Relaxed structures from a DFT study of SiMe3F adsorbed on α-cristobalite SiO2(101) with 2.4 OSiMe3 and 2.4 OH per nm²

They can include metastable forms and reference structures, such as a clean host or a free molecule. Learned potentials proposed many of the starting structures, and made any amorphous part.

A slab (C15FH57O64Si37), relaxed in r2SCAN+rVV10 with the first 40 atoms held:
174
Lattice="12.8567 0 0 -2.0524 12.6918 0 0 0 33" pbc="T T F"
H 7.08 2.814 5
H 3.353 5.987 5
H -0.375 9.16 5
H 8.755 12.333 5
H 1.73 0.184 5.474
H 10.859 3.357 5.474
H 7.132 6.53 5.474
H 3.405 9.703 5.474
O 5.86 1.102 6.332
O 2.133 4.275 6.332
O 11.262 7.448 6.332
O 7.535 10.621 6.332
Si 6.589 2.542 6.355
Si 2.862 5.715 6.355
Si -0.866 8.888 6.355
Si 8.264 12.061 6.355
Si 2.254 0.294 6.843
O 9.267 0.518 6.773
Si 11.383 3.467 6.843
O 5.539 3.691 6.773
Si 7.656 6.64 6.843
O 1.812 6.864 6.773
Si 3.929 9.813 6.843
O 10.941 10.037 6.773
O 0 2.816 6.898
O 9.129 5.989 6.898
O 5.402 9.162 6.898
O 1.675 12.335 6.898
Si 5.232 0.017 7.345
O 2.383 1.84 7.29
Si 1.505 3.19 7.345
O 11.512 5.013 7.29
Si 10.634 6.363 7.345
O 7.785 8.186 7.29
Si 6.907 9.536 7.345
O 4.058 11.358 7.29
O 7.806 2.577 7.414
O 4.078 5.75 7.414
O 0.351 8.923 7.414
O 9.48 12.096 7.414
Si 9.104 1.723 7.832
Si 5.378 4.894 7.841
Si 1.647 8.066 7.841
O 10.411 2.672 7.866
O 6.682 5.847 7.865
O 2.955 9.016 7.867
Si 10.779 11.234 7.857
O -0.775 12.191 7.865
O 5.242 0.621 8.844
O 1.55 3.8 8.845
O 10.674 7.009 8.831
O 6.924 10.174 8.837
O 8.885 1.123 9.308
O 5.197 4.297 9.327
O 1.424 7.459 9.317
O 10.608 10.633 9.35
O 9.67 5.044 10.195
O 5.863 8.235 10.213
O 0.581 1.855 10.307
Si 10.283 6.536 10.325
Si 6.508 9.713 10.328
O 2.148 11.418 10.348
Si 4.864 0.199 10.356
Si 1.18 3.354 10.353
O 11.146 0.601 10.583
O 3.643 6.896 10.639
Si 9.64 1.152 10.729
O 7.42 3.792 10.702
Si 5.908 4.345 10.776
Si 2.146 7.488 10.759
O -0.09 10.094 10.818
Si -1.605 10.651 10.838
O 3.782 1.227 10.966
O 0.052 4.344 10.956
O 9.167 7.515 10.963
O 5.416 10.711 10.981
Si 8.92 4.06 11.239
Si 5.107 7.23 11.232
O 6.194 0.276 11.263
Si 12.584 0.876 11.274
O 9.712 2.656 11.328
O 2.472 3.454 11.313
O 11.578 6.57 11.285
O 2.236 8.992 11.344
O 7.796 9.734 11.292
O 5.955 5.86 11.357
Si 1.411 10.386 11.359
O -1.56 12.158 11.431
O 8.809 0.201 11.72
O 5.066 3.409 11.77
O 1.306 6.559 11.769
O 10.359 9.716 11.811
Si 5.362 12.084 11.843
Si 3.698 2.557 11.879
Si -0.051 5.686 11.854
Si 9 8.84 11.887
O 8.97 4.685 12.735
O 5.043 7.862 12.727
O 12.434 1.496 12.768
H 4.593 8.706 12.835
H 12.067 2.382 12.855
H 8.436 5.465 12.91
O 1.458 10.872 12.898
H 1.147 11.728 13.214
O 3.477 2.156 13.416
H 7.722 2.157 13.38
O -0.273 5.269 13.39
O 8.666 8.405 13.394
O 5.145 11.786 13.406
H 3.088 5.273 13.665
H 10.862 7.821 13.749
H -0.297 8.291 13.671
H 6.042 1.966 13.892
H 6.647 6.093 13.87
H 4.741 4.771 14.038
H -1.689 10.67 14.138
C 7.079 1.847 14.208
H 6.298 9.931 14.25
C -1.062 7.828 14.305
H 9.894 0.398 14.356
C 3.717 4.791 14.419
H 0.775 3.475 14.467
H 10.703 12.339 14.482
Si 7.473 0.099 14.715
Si 3.18 3.044 14.795
Si -0.519 6.125 14.799
C 7.223 6.311 14.771
Si 7.857 8.063 14.802
H 8.003 5.558 14.901
C 11.008 11.394 14.939
H 1.065 1.83 15.013
H 7.27 2.544 15.029
F 0.688 12.51 15.027
C 6.433 9.231 15.073
C 9.277 0.048 15.187
C 1.364 2.868 15.155
H 10.166 5.015 15.182
H 1.796 6.882 15.223
H -1.198 8.475 15.171
H 5.502 8.672 15.184
H 3.714 5.422 15.31
H 10.171 11.044 15.546
H 7.575 11.746 15.465
H 6.53 6.192 15.609
H 0.96 9.599 15.579
C 11.094 5.118 15.747
H 3.266 12.158 15.691
C 1.04 6.337 15.792
H 11.495 4.113 15.9
H 9.459 0.717 16.034
H 6.584 9.812 15.985
Si -0.333 11.664 15.969
H 5.242 2.619 16.12
H 1.477 5.403 16.137
C 4.296 12.162 16.055
C 4.177 2.419 16.237
H 1.115 3.165 16.176
H 9.833 7.5 16.216
C 9.017 8.22 16.251
H 9.445 9.22 16.336
H 4.557 11.139 16.335
H 4.044 1.35 16.394
C 0.602 10.137 16.458
H 10.865 5.536 16.73
H 0.798 6.941 16.672
H 6.391 0.094 16.951
H -0.017 9.456 17.048
H 3.84 2.938 17.139
H 1.47 10.408 17.066
H 0.754 0.885 17.227
H 8.442 8.028 17.162
C 1.345 0.002 17.471
H 2.26 0.331 17.969
H -1.278 12.1 18.19

A slab (C15FH57O64Si37), relaxed in r2SCAN+rVV10 with the first 40 atoms held:
174
Lattice="12.8567 0 0 -2.0524 12.6918 0 0 0 33" pbc="T T F"
H 7.08 2.814 5
H 3.353 5.987 5
H -0.375 9.16 5
H 8.755 12.333 5
H 1.73 0.184 5.474
H 10.859 3.357 5.474
H 7.132 6.53 5.474
H 3.405 9.703 5.474
O 5.86 1.102 6.332
O 2.133 4.275 6.332
O 11.262 7.448 6.332
O 7.535 10.621 6.332
Si 6.589 2.542 6.355
Si 2.862 5.715 6.355
Si -0.866 8.888 6.355
Si 8.264 12.061 6.355
Si 2.254 0.294 6.843
O 9.267 0.518 6.773
Si 11.383 3.467 6.843
O 5.539 3.691 6.773
Si 7.656 6.64 6.843
O 1.812 6.864 6.773
Si 3.929 9.813 6.843
O 10.941 10.037 6.773
O 0 2.816 6.898
O 9.129 5.989 6.898
O 5.402 9.162 6.898
O 1.675 12.335 6.898
Si 5.232 0.017 7.345
O 2.383 1.84 7.29
Si 1.505 3.19 7.345
O 11.512 5.013 7.29
Si 10.634 6.363 7.345
O 7.785 8.186 7.29
Si 6.907 9.536 7.345
O 4.058 11.358 7.29
O 7.806 2.577 7.414
O 4.078 5.75 7.414
O 0.351 8.923 7.414
O 9.48 12.096 7.414
Si 9.103 1.723 7.832
Si 5.377 4.892 7.848
Si 1.648 8.069 7.841
O 10.411 2.67 7.866
O 6.681 5.845 7.866
O 2.957 9.014 7.866
Si 10.777 11.235 7.856
O -0.774 12.189 7.865
O 5.282 0.633 8.834
O 1.539 3.803 8.847
O 10.679 6.997 8.83
O 6.929 10.147 8.851
O 8.866 1.123 9.303
O 5.187 4.299 9.338
O 1.418 7.493 9.327
O 10.582 10.647 9.349
O 9.563 5.086 10.208
O 2.089 11.426 10.248
Si 4.818 0.202 10.315
O 0.457 1.897 10.27
Si 1.101 3.378 10.343
Si 10.221 6.561 10.314
O 5.828 8.248 10.265
Si 6.483 9.725 10.347
O 11.073 0.57 10.645
Si 9.583 1.171 10.743
O 3.595 6.939 10.701
O 3.714 1.252 10.843
O 7.35 3.777 10.795
Si 5.841 4.343 10.817
Si 2.102 7.54 10.787
O -0.134 10.108 10.815
Si -1.642 10.684 10.841
O -0.003 4.406 10.924
O 9.116 7.597 10.868
O 5.381 10.751 10.941
O 6.078 0.252 11.318
Si 12.526 0.899 11.275
O 9.688 2.686 11.306
O 2.364 3.428 11.35
Si 8.868 4.077 11.27
O 11.486 6.596 11.312
Si 5.068 7.248 11.286
Si 1.367 10.441 11.318
O 5.888 5.859 11.391
O 2.186 9.045 11.382
O 7.736 9.758 11.363
O -1.574 12.201 11.41
O 8.698 0.272 11.734
Si 3.61 2.519 11.84
O 4.952 3.419 11.793
Si -0.117 5.73 11.85
O 1.228 6.621 11.773
O 10.315 9.769 11.82
Si 8.978 8.859 11.878
Si 5.292 12.09 11.85
O 12.419 1.538 12.763
O 8.968 4.676 12.772
O 5.021 7.859 12.79
O 1.413 11.082 12.809
H 12.058 2.426 12.852
H 4.583 8.706 12.923
H 1.128 11.995 12.923
H 8.454 5.459 12.989
O 3.382 1.952 13.328
O -0.321 5.311 13.387
O 8.736 8.316 13.365
O 5.122 11.747 13.411
H 7.541 2.213 13.527
H -0.132 8.391 13.65
H 6.6 6.104 13.893
H 5.914 1.743 14.008
H 11.024 8.022 13.952
H 6.333 9.806 14.168
H 9.852 0.931 14.257
C 6.956 1.752 14.327
H 3.791 4.9 14.264
H 0.932 3.542 14.373
C -0.83 7.956 14.373
H 7.883 11.894 14.583
H 10.405 12.448 14.585
Si 7.591 0.039 14.703
H 2.112 6.749 14.717
H 10.74 10.717 14.696
H 5.191 3.955 14.763
Si -0.299 6.223 14.787
C 7.192 6.315 14.786
Si 7.946 8.021 14.798
C 9.446 0.131 14.88
Si 3.152 2.574 14.858
H 7.924 5.518 14.938
H -0.811 11.876 14.884
H 0.799 1.892 14.975
C 4.139 4.149 14.978
C 1.334 2.834 15.099
C 6.658 9.322 15.087
C -1.865 11.696 15.115
H 7.043 2.402 15.203
H -0.796 8.587 15.264
H 10.438 5.192 15.537
C 1.426 6.361 15.473
H 6.496 6.26 15.628
H 5.775 8.895 15.567
H 7.066 10.089 15.749
H 1.826 5.42 15.845
H 3.303 0.329 15.893
H 9.729 0.327 15.918
C 11.444 5.287 15.95
H 4.075 4.592 15.975
H 3.687 11.722 15.989
H 4.833 1.193 16.056
C 3.751 1.309 16.081
H 1.126 3.215 16.101
H 11.839 4.277 16.079
H 9.917 7.322 16.161
C 9.17 8.111 16.191
H 9.677 9.075 16.193
C 4.718 12.004 16.207
H 1.419 7.073 16.304
H 5.242 11.116 16.558
H 11.375 5.748 16.937
Si 10.696 11.745 16.947
H 6.757 0.035 17.027
H 12.174 1.451 17.145
H 3.474 1.609 17.096
H 8.63 8.033 17.14
F 9.182 11.241 17.213
H -1.164 9.55 17.52
H 0.999 1.168 17.594
C -0.012 0.763 17.665
H 0.015 10.852 17.698
C -1.032 10.58 17.857
H 12.562 0.746 18.72
H -1.224 10.606 18.932

A slab (C15FH57O64Si37), relaxed in r2SCAN+rVV10 with the first 40 atoms held:
174
Lattice="12.8567 0 0 -2.0524 12.6918 0 0 0 33" pbc="T T F"
H 7.08 2.814 5
H 3.353 5.987 5
H -0.375 9.16 5
H 8.755 12.333 5
H 1.73 0.184 5.474
H 10.859 3.357 5.474
H 7.132 6.53 5.474
H 3.405 9.703 5.474
O 5.86 1.102 6.332
O 2.133 4.275 6.332
O 11.262 7.448 6.332
O 7.535 10.621 6.332
Si 6.589 2.542 6.355
Si 2.862 5.715 6.355
Si -0.866 8.888 6.355
Si 8.264 12.061 6.355
Si 2.254 0.294 6.843
O 9.267 0.518 6.773
Si 11.383 3.467 6.843
O 5.539 3.691 6.773
Si 7.656 6.64 6.843
O 1.812 6.864 6.773
Si 3.929 9.813 6.843
O 10.941 10.037 6.773
O 0 2.816 6.898
O 9.129 5.989 6.898
O 5.402 9.162 6.898
O 1.675 12.335 6.898
Si 5.232 0.017 7.345
O 2.383 1.84 7.29
Si 1.505 3.19 7.345
O 11.512 5.013 7.29
Si 10.634 6.363 7.345
O 7.785 8.186 7.29
Si 6.907 9.536 7.345
O 4.058 11.358 7.29
O 7.806 2.577 7.414
O 4.078 5.75 7.414
O 0.351 8.923 7.414
O 9.48 12.096 7.414
Si 9.101 1.719 7.841
Si 1.649 8.069 7.832
Si 10.78 11.24 7.841
O 10.409 2.67 7.867
Si 5.377 4.888 7.858
O 6.68 5.845 7.865
O 2.956 9.017 7.865
O -0.773 12.193 7.865
O 5.274 0.662 8.831
O 1.522 3.828 8.836
O 10.643 6.969 8.843
O 6.951 10.146 8.845
O 8.878 1.111 9.316
O 1.43 7.47 9.308
O 10.599 10.642 9.327
O 5.207 4.287 9.351
O 0.458 1.89 10.211
O 2.218 11.388 10.194
Si 4.882 0.188 10.324
Si 1.105 3.366 10.327
O 9.602 5.074 10.349
O 5.987 8.201 10.311
Si 10.266 6.547 10.356
Si 6.583 9.701 10.354
O 11.097 0.547 10.638
O 3.693 6.949 10.581
Si 2.187 7.498 10.729
O -0.033 10.138 10.7
Si 9.601 1.142 10.758
O 7.365 3.749 10.82
Si 5.849 4.304 10.84
Si -1.545 10.691 10.775
O 3.764 1.167 10.961
O 0.014 4.365 10.981
O 9.187 7.575 10.97
O 5.456 10.69 10.958
Si 12.56 0.883 11.231
Si 1.466 10.405 11.238
O 6.175 0.224 11.287
O 9.693 2.646 11.339
O 2.394 3.386 11.29
O 11.599 6.623 11.26
Si 5.129 7.222 11.276
O 2.257 9.001 11.33
O 7.877 9.804 11.31
Si 8.867 4.04 11.36
O 5.893 5.811 11.433
O -1.497 12.207 11.353
O 1.357 6.545 11.719
O 8.76 0.216 11.77
O 4.957 3.368 11.811
Si -0.04 5.738 11.842
O 10.471 9.758 11.772
Si 3.597 2.492 11.885
Si 9.101 8.907 11.88
Si 5.352 12.033 11.856
O 12.497 1.515 12.725
O 1.516 11.033 12.733
H 12.039 2.354 12.835
O 4.975 7.841 12.769
O 8.918 4.523 12.899
H 4.616 8.73 12.853
H 0.987 11.819 12.904
H 8.609 5.378 13.217
O 3.263 2.054 13.392
O -0.259 5.441 13.405
H 0.256 8.505 13.376
O 8.877 8.51 13.417
O 5.131 11.616 13.392
H 7.161 1.942 13.686
H 8.475 11.627 13.666
H 5.459 1.482 13.757
H 11.438 8.31 13.903
H -0.809 12.431 13.861
H 10.13 11.13 14.035
H 0.889 3.575 14.239
H 5.749 4.317 14.176
C -0.378 8.193 14.21
C 6.392 1.48 14.315
H 2.441 6.77 14.346
C 9.107 11.147 14.419
H 5.299 5.993 14.508
H 6.168 9.813 14.472
Si 0.024 6.446 14.712
Si 2.45 1.711 14.798
Si 8.578 9.398 14.795
Si 4.876 12.466 14.803
C -0.238 12.651 14.766
H 0.54 11.899 14.901
C 5.604 5.05 14.972
F 8.142 6.163 15.026
H 6.472 8.17 15.016
H -0.182 8.89 15.029
C 1.03 2.883 15.069
H 9.24 0.529 15.249
H 6.258 2.123 15.185
H 0.099 2.327 15.194
C 1.831 6.396 15.173
C 6.763 9.211 15.158
H 2.706 11.345 15.159
H 9.103 11.778 15.309
H 2.189 5.398 15.424
H 8.421 3.251 15.583
H 4.771 4.711 15.592
H -0.937 12.536 15.6
H 10.733 5.807 15.7
C 3.626 11.452 15.737
C 6.427 12.674 15.809
H 4.031 10.448 15.893
H 1.189 3.475 15.973
Si 7.133 5.32 15.982
H 2.014 7.045 16.034
C 11.765 5.817 16.06
H 10.641 9 16.126
H 4.417 1.134 16.218
C 3.61 1.864 16.247
C 9.58 8.774 16.234
H 6.513 9.504 16.18
H 6.862 11.739 16.157
H 4.05 2.859 16.325
H 12.031 4.797 16.345
H 9.471 7.7 16.373
C 8.073 3.793 16.463
H 8.229 0.583 16.689
H 3.382 11.866 16.717
H 11.809 6.446 16.951
H 7.462 3.115 17.064
H 8.947 4.069 17.058
H 9.226 9.27 17.144
H 3.033 1.686 17.16
H 6.197 7.245 17.243
C 6.778 6.354 17.486
H 7.699 6.673 17.979
H 6.203 5.768 18.208

A slab (C15FH57O64Si37), relaxed in r2SCAN+rVV10 with the first 40 atoms held:
174
Lattice="12.8567 0 0 -2.0524 12.6918 0 0 0 33" pbc="T T F"
H 7.08 2.814 5
H 3.353 5.987 5
H -0.375 9.16 5
H 8.755 12.333 5
H 1.73 0.184 5.474
H 10.859 3.357 5.474
H 7.132 6.53 5.474
H 3.405 9.703 5.474
O 5.86 1.102 6.332
O 2.133 4.275 6.332
O 11.262 7.448 6.332
O 7.535 10.621 6.332
Si 6.589 2.542 6.355
Si 2.862 5.715 6.355
Si -0.866 8.888 6.355
Si 8.264 12.061 6.355
Si 2.254 0.294 6.843
O 9.267 0.518 6.773
Si 11.383 3.467 6.843
O 5.539 3.691 6.773
Si 7.656 6.64 6.843
O 1.812 6.864 6.773
Si 3.929 9.813 6.843
O 10.941 10.037 6.773
O 0 2.816 6.898
O 9.129 5.989 6.898
O 5.402 9.162 6.898
O 1.675 12.335 6.898
Si 5.232 0.017 7.345
O 2.383 1.84 7.29
Si 1.505 3.19 7.345
O 11.512 5.013 7.29
Si 10.634 6.363 7.345
O 7.785 8.186 7.29
Si 6.907 9.536 7.345
O 4.058 11.358 7.29
O 7.806 2.577 7.414
O 4.078 5.75 7.414
O 0.351 8.923 7.414
O 9.48 12.096 7.414
Si 9.103 1.723 7.831
Si 5.377 4.892 7.848
Si 1.648 8.068 7.841
O 10.411 2.67 7.866
O 6.681 5.845 7.866
O 2.957 9.015 7.866
Si 10.777 11.234 7.856
O -0.774 12.189 7.865
O 5.282 0.631 8.836
O 1.537 3.8 8.848
O 10.679 6.999 8.829
O 6.927 10.15 8.85
O 8.868 1.122 9.302
O 5.184 4.298 9.337
O 1.423 7.492 9.329
O 10.584 10.644 9.349
O 9.573 5.076 10.196
O 2.092 11.422 10.249
Si 4.821 0.198 10.318
O 0.471 1.891 10.285
Si 1.11 3.374 10.347
Si 10.226 6.553 10.312
O 5.832 8.241 10.254
Si 6.483 9.718 10.343
O 11.079 0.573 10.64
Si 9.587 1.168 10.74
O 3.6 6.937 10.707
O 7.355 3.773 10.777
Si 5.845 4.337 10.812
Si 2.105 7.536 10.789
O -0.132 10.104 10.818
Si -1.641 10.677 10.842
O 3.718 1.245 10.854
O 0.002 4.397 10.929
O 9.116 7.579 10.877
O 5.381 10.739 10.947
O 6.084 0.244 11.32
Si 12.53 0.893 11.283
O 9.686 2.681 11.309
O 2.378 3.433 11.343
Si 8.87 4.073 11.258
O 11.491 6.587 11.31
Si 5.077 7.242 11.282
Si 1.37 10.438 11.32
O 5.895 5.853 11.389
O 2.186 9.041 11.386
O 7.738 9.75 11.354
O -1.578 12.191 11.416
O 8.707 0.26 11.726
Si 3.616 2.519 11.846
O 4.965 3.41 11.79
O 1.232 6.615 11.773
O 10.316 9.755 11.816
Si -0.113 5.723 11.853
Si 8.977 8.85 11.874
Si 5.298 12.083 11.851
O 12.412 1.52 12.774
O 8.961 4.685 12.757
O 5.044 7.858 12.784
O 1.415 11.082 12.81
H 12.077 2.417 12.873
H 4.624 8.714 12.913
H 1.159 12.004 12.92
H 8.461 5.484 12.95
O 3.382 1.962 13.334
O -0.319 5.307 13.39
O 8.719 8.316 13.363
O 5.137 11.74 13.413
H 7.635 2.203 13.546
H -0.113 8.377 13.617
H 5.971 1.775 13.941
H 11.037 8.029 13.902
H 6.622 6.071 13.98
H 9.913 0.507 14.094
H 3.726 4.933 14.195
H 6.403 9.881 14.202
C 6.996 1.758 14.313
C -0.824 7.962 14.338
H 0.898 3.509 14.448
H -0.834 11.684 14.637
Si 7.569 0.029 14.717
H 5.157 4.027 14.686
H 10.455 12.494 14.73
Si -0.319 6.228 14.785
C 7.258 6.292 14.841
H 2.097 6.743 14.781
Si 7.945 8.023 14.802
H 10.555 10.734 14.762
Si 3.162 2.6 14.865
C 4.106 4.207 14.919
H 8.015 5.513 14.944
C 9.414 0.098 14.975
H 0.844 1.836 15.011
C 1.341 2.797 15.145
C 6.581 9.254 15.075
C -1.82 11.652 15.111
H 7.052 2.406 15.192
H -0.796 8.609 15.217
H 7.812 11.822 15.197
H 5.643 8.753 15.319
H 10.385 5.245 15.508
C 1.388 6.35 15.514
H 6.611 6.22 15.721
H 9.635 0.767 15.813
H 3.51 0.374 15.872
H 4.055 4.673 15.906
C 11.389 5.32 15.932
H 1.771 5.402 15.885
H 6.837 9.911 15.908
H 3.591 11.805 15.957
C 3.852 1.389 16.089
H 4.94 1.39 16.096
H 11.761 4.301 16.07
H 1.143 3.131 16.167
H 9.975 7.481 16.154
C 9.175 8.217 16.184
H 9.629 9.209 16.159
C 4.639 12 16.189
H 1.362 7.053 16.352
H 5.092 11.059 16.498
H 11.318 5.784 16.918
H 0.369 10.271 17.041
Si -1.653 11.698 16.96
H 4.671 12.683 17.041
H 3.5 1.631 17.093
H 8.656 8.114 17.141
F 1.146 0.387 17.337
H -1.069 9.354 17.506
C -0.571 10.323 17.595
H 8.937 10.904 17.616
H 9.03 12.665 17.6
C 9.576 11.755 17.857
H -0.333 10.477 18.65
H 9.738 11.755 18.938

A slab (C12H48O64Si36), relaxed in r2SCAN+rVV10 with the first 40 atoms held:
160
Lattice="12.8567 0 0 -2.0524 12.6918 0 0 0 29" pbc="T T F"
H 7.08 2.814 5
H 3.353 5.987 5
H -0.375 9.16 5
H 8.755 12.333 5
H 1.73 0.184 5.474
H 10.859 3.357 5.474
H 7.132 6.53 5.474
H 3.405 9.703 5.474
O 5.86 1.102 6.332
O 2.133 4.275 6.332
O 11.262 7.448 6.332
O 7.535 10.621 6.332
Si 6.589 2.542 6.355
Si 2.862 5.715 6.355
Si -0.866 8.888 6.355
Si 8.264 12.061 6.355
Si 2.254 0.294 6.843
O 9.267 0.518 6.773
Si 11.383 3.467 6.843
O 5.539 3.691 6.773
Si 7.656 6.64 6.843
O 1.812 6.864 6.773
Si 3.929 9.813 6.843
O 10.941 10.037 6.773
O 0 2.816 6.898
O 9.129 5.989 6.898
O 5.402 9.162 6.898
O 1.675 12.335 6.898
Si 5.232 0.017 7.345
O 2.383 1.84 7.29
Si 1.505 3.19 7.345
O 11.512 5.013 7.29
Si 10.634 6.363 7.345
O 7.785 8.186 7.29
Si 6.907 9.536 7.345
O 4.058 11.358 7.29
O 7.806 2.577 7.414
O 4.078 5.75 7.414
O 0.351 8.923 7.414
O 9.48 12.096 7.414
Si 9.103 1.722 7.84
Si 1.649 8.068 7.834
Si 10.778 11.237 7.847
O 10.412 2.67 7.866
Si 5.376 4.889 7.854
O 6.68 5.844 7.865
O 2.956 9.017 7.866
O -0.773 12.19 7.866
O 5.274 0.654 8.828
O 1.533 3.804 8.847
O 10.681 6.98 8.836
O 6.925 10.147 8.85
O 8.884 1.139 9.325
O 5.184 4.293 9.344
O 1.423 7.469 9.309
O 10.583 10.641 9.334
O 9.57 5.063 10.238
O 2.147 11.415 10.215
Si 4.842 0.205 10.316
O 0.467 1.881 10.26
Si 1.102 3.366 10.341
Si 10.237 6.534 10.321
O 5.885 8.233 10.298
Si 6.521 9.717 10.356
O 3.637 6.92 10.649
O 11.083 0.588 10.678
Si 2.141 7.508 10.749
O -0.084 10.111 10.74
Si 9.587 1.181 10.775
O 7.341 3.751 10.792
Si 5.832 4.323 10.829
Si -1.595 10.67 10.801
O 3.731 1.222 10.895
O -0.006 4.38 10.941
O 9.131 7.566 10.88
O 5.42 10.727 10.978
O 6.124 0.251 11.291
Si 12.554 0.881 11.275
O 2.364 3.411 11.343
Si 8.841 4.078 11.304
O 11.508 6.58 11.312
Si 5.091 7.228 11.29
O 2.232 9.019 11.327
O 7.81 9.776 11.327
Si 1.418 10.412 11.259
O 9.661 2.685 11.374
O 5.898 5.836 11.404
O -1.544 12.181 11.389
O 1.267 6.592 11.737
O 8.727 0.252 11.763
O 4.939 3.402 11.809
Si -0.089 5.721 11.848
Si 9.036 8.858 11.847
O 10.395 9.732 11.783
Si 3.594 2.507 11.875
Si 5.312 12.081 11.863
O 12.503 1.488 12.78
O 8.881 4.715 12.796
O 4.986 7.833 12.791
O 1.464 11.021 12.761
H 12.118 2.361 12.907
H 8.533 5.604 12.924
H 4.608 8.71 12.904
H 1.004 11.849 12.93
O 8.789 8.337 13.348
O 3.325 1.988 13.365
O -0.266 5.351 13.402
O 5.091 11.738 13.418
H 7.458 2.129 13.471
H 0.186 8.489 13.627
H 5.76 1.844 13.853
H 11.36 8.077 13.957
C 6.773 1.77 14.245
H 9.241 11.305 14.172
H 0.998 3.538 14.309
H 2.426 6.729 14.281
H -0.635 12.407 14.337
C -0.485 8.037 14.363
H 6.312 9.943 14.403
H 9.683 0.455 14.595
H 10.623 10.344 14.694
Si 7.25 0.047 14.755
Si 0.042 6.292 14.751
Si 2.667 1.776 14.872
Si 8.57 9.007 14.86
C 9.578 10.574 14.911
H 6.233 8.3 15.036
H 0.935 11.964 15.045
H 6.858 2.462 15.087
C 1.145 2.817 15.112
C 1.868 6.319 15.126
C 6.751 9.257 15.127
C 0.118 12.685 15.081
H 0.252 2.191 15.163
H -0.45 8.668 15.256
C 8.998 0.135 15.384
H 2.28 5.337 15.357
H 3.048 11.929 15.675
H 10.861 5.425 15.826
H 7.306 11.882 15.786
H 9.537 11.056 15.891
H 4.257 3.314 15.97
H 1.224 3.371 16.049
H 8.731 6.804 15.969
H 2.056 6.969 15.986
C 4.081 11.965 16.025
H 4.813 1.65 16.144
C 3.93 2.285 16.14
C 11.904 5.533 16.126
H 10.252 7.686 16.131
C 9.17 7.792 16.13
H 6.562 9.65 16.13
H -0.364 12.579 16.058
H 9.05 0.881 16.183
H 4.4 10.937 16.212
H -0.578 4.541 16.376
H -0.924 6.143 17.032
H 4.102 12.502 16.975
H 3.479 2.241 17.136
H 8.866 8.125 17.127
